Relaxed structures: I4/mmm Cs2HgO2(001) on F-43m GaSb(100)

2 cells of Cs2HgO2(001) on 2 of GaSb(100), with [110] along [001]; the film is strained by −0.9% and −0.9% in the plane and +0.9% along its normal. The learned potential PET-MAD placed the film on the substrate, for up to three pairs of terminations. DFT then relaxed up to 6 Å on each side of the interface, with the rest of the substrate held and the rest of the film rigid, and the same atoms of each slab alone.

The interface (12 Cs, 16 Ga, 6 Hg, 12 O and 16 Sb atoms), relaxed in r2SCAN+rVV10:
62
Lattice="4.3202 4.3202 0 -4.3202 4.3202 0 0 0 57.6" pbc="T T F"
Ga -4.312 4.32 6.678
Sb -1.821 4.32 6.793
Sb 1.836 4.323 6.798
Ga -2.161 2.16 8.403
Ga 2.159 2.159 8.4
Sb 0 2.151 9.975
Sb -0.001 6.491 9.974
Ga 0 0 11.493
Ga 0 4.32 11.493
Sb -2.16 4.32 13.021
Sb 2.16 4.32 13.021
Ga -2.16 2.16 14.548
Ga 2.16 2.16 14.548
Sb 0 2.16 16.076
Sb 0 6.48 16.076
Ga 0 0 17.603
Ga 0 4.32 17.603
Sb -2.16 4.32 19.13
Sb 2.16 4.32 19.13
Ga -2.16 2.16 20.658
Ga 2.16 2.16 20.658
Sb 0 2.16 22.185
Sb 0 6.48 22.185
Ga 0 0 23.713
Ga 0 4.32 23.713
Sb -2.156 4.319 25.232
Sb 2.156 4.319 25.232
Ga -2.153 2.159 26.76
Ga 2.155 2.158 26.76
Sb 0.001 1.882 28.34
Sb 0.001 6.758 28.316
Ga 0.001 4.327 29.274
O 0.002 4.359 31.213
Cs -2.185 2.213 31.332
Cs 2.19 2.216 31.332
O 0.011 0.111 31.987
Hg 0 4.317 33.249
Hg 0.002 0.029 33.916
O -0.003 4.293 35.203
O -0.006 8.6 35.888
Cs -2.162 6.465 36.079
Cs 2.158 6.465 36.079
Cs -0.002 4.305 38.588
Cs -0.002 8.625 38.588
O -2.162 6.465 39.025
O 2.158 6.465 39.025
Hg -2.162 6.465 41.01
Hg 2.158 6.465 41.01
O -2.162 6.465 42.995
O 2.158 6.465 42.995
Cs -0.002 4.305 43.432
Cs -0.002 8.625 43.432
Cs -2.162 6.465 45.941
Cs 2.158 6.465 45.941
O -0.002 4.305 46.378
O -0.002 8.625 46.378
Hg 0.002 4.309 48.347
Hg 0.002 8.629 48.347
O -4.313 4.313 50.312
O 0.007 4.313 50.312
Cs -2.156 6.471 50.898
Cs 2.164 6.471 50.898

The strained slab of I4/mmm Cs2HgO2(001) alone (12 Cs, 6 Hg and 12 O atoms), relaxed in r2SCAN+rVV10:
30
Lattice="4.3202 4.3202 0 -4.3202 4.3202 0 0 0 33.6" pbc="T T F"
Cs -2.148 6.458 6.988
Cs 2.173 6.46 6.987
O -4.302 4.303 7.5
O 0.016 4.306 7.5
Hg 0.004 4.297 9.466
Hg 0.004 8.617 9.467
O -0.007 4.29 11.433
O -0.008 8.612 11.434
Cs -2.165 6.452 11.882
Cs 2.156 6.452 11.882
Cs -0.004 4.291 14.39
Cs -0.004 8.612 14.39
O -2.164 6.452 14.828
O 2.156 6.452 14.828
Hg -2.164 6.452 16.813
Hg 2.156 6.452 16.813
O -2.165 6.452 18.797
O 2.156 6.452 18.797
Cs -0.005 4.291 19.235
Cs -0.005 8.612 19.235
Cs -2.165 6.452 21.743
Cs 2.156 6.452 21.743
O -0.004 4.291 22.181
O -0.004 8.612 22.181
Hg 0 4.296 24.149
Hg 0 8.616 24.149
O 0.005 4.3 26.115
O 0.005 8.62 26.115
Cs -2.159 6.457 26.7
Cs 2.162 6.457 26.7

The interface (12 Cs, 16 Ga, 6 Hg, 12 O and 16 Sb atoms), relaxed in r2SCAN+rVV10:
62
Lattice="4.3202 4.3202 0 -4.3202 4.3202 0 0 0 61.44" pbc="T T F"
Sb 2.071 4.321 6.843
Ga 2.164 2.728 8.828
Ga 2.168 5.904 8.831
Sb 0.004 6.491 10.248
Sb 0.003 2.159 10.252
Ga -4.298 4.324 11.803
Ga -0.023 4.326 11.792
Sb -2.16 4.32 13.332
Sb 2.16 4.32 13.332
Ga -2.16 2.16 14.86
Ga 2.16 2.16 14.86
Sb 0 2.16 16.387
Sb 0 6.48 16.387
Ga 0 0 17.915
Ga 0 4.32 17.915
Sb -2.16 4.32 19.442
Sb 2.16 4.32 19.442
Ga -2.16 2.16 20.969
Ga 2.16 2.16 20.969
Sb 0 2.16 22.497
Sb 0 6.48 22.497
Ga 0 0 24.024
Ga 0 4.32 24.024
Sb -2.16 4.32 25.552
Sb 2.16 4.32 25.552
Ga 2.159 2.175 27.084
Ga 2.158 6.466 27.084
Sb -0.002 2.161 28.637
Sb -0.001 6.482 28.637
Ga -0.618 4.321 30.048
Ga -3.713 4.322 30.051
Sb -2.164 4.326 32.079
Cs -0.015 2.177 34.756
Cs -0.023 6.5 34.755
O -2.175 4.343 35.395
O 2.141 4.339 35.425
Hg -2.187 4.337 37.352
Hg 2.132 4.337 37.373
O -2.196 4.333 39.324
O 2.124 4.336 39.343
Cs -0.033 2.173 39.739
Cs -0.033 6.494 39.739
Cs -2.193 4.333 42.247
Cs 2.127 4.333 42.247
O -0.033 2.173 42.685
O -0.033 6.494 42.685
Hg -0.033 2.173 44.669
Hg -0.033 6.494 44.669
O -0.033 2.173 46.654
O -0.033 6.494 46.654
Cs -2.193 4.333 47.092
Cs 2.127 4.333 47.092
Cs -0.033 2.173 49.6
Cs -0.033 6.493 49.6
O -2.193 4.333 50.038
O 2.127 4.333 50.038
Hg -2.189 4.338 52.006
Hg 2.131 4.338 52.006
O -2.184 4.342 53.972
O 2.136 4.342 53.972
Cs -0.027 2.179 54.557
Cs -0.027 6.499 54.557
